Relaxed crystal structures

NaZn2InTe4 (I-42m), relaxed in r2SCAN:
{"group": "I-42m", "cell": {"a": 6.418, "c": 12.807}, "sites": [["Na", "2a", 0, 0, 0], ["Zn", "4d", 0, 0.5, 0.25], ["In", "2b", 0, 0, 0.5], ["Te", "8i", 0.2407, 0.2407, 0.3616]]}

AgZn2InTe4 (I-42m), relaxed in r2SCAN:
{"group": "I-42m", "cell": {"a": 6.297, "c": 12.594}, "sites": [["Ag", "2a", 0, 0, 0], ["Zn", "4d", 0, 0.5, 0.25], ["In", "2b", 0, 0, 0.5], ["Te", "8i", 0.2476, 0.2476, 0.1334]]}

CuZn2AlTe4 (I-42m), relaxed in r2SCAN:
{"group": "I-42m", "cell": {"a": 6.078, "c": 12.118}, "sites": [["Cu", "2a", 0, 0, 0], ["Zn", "4d", 0, 0.5, 0.25], ["Al", "2b", 0, 0, 0.5], ["Te", "8i", 0.2462, 0.2462, 0.1225]]}
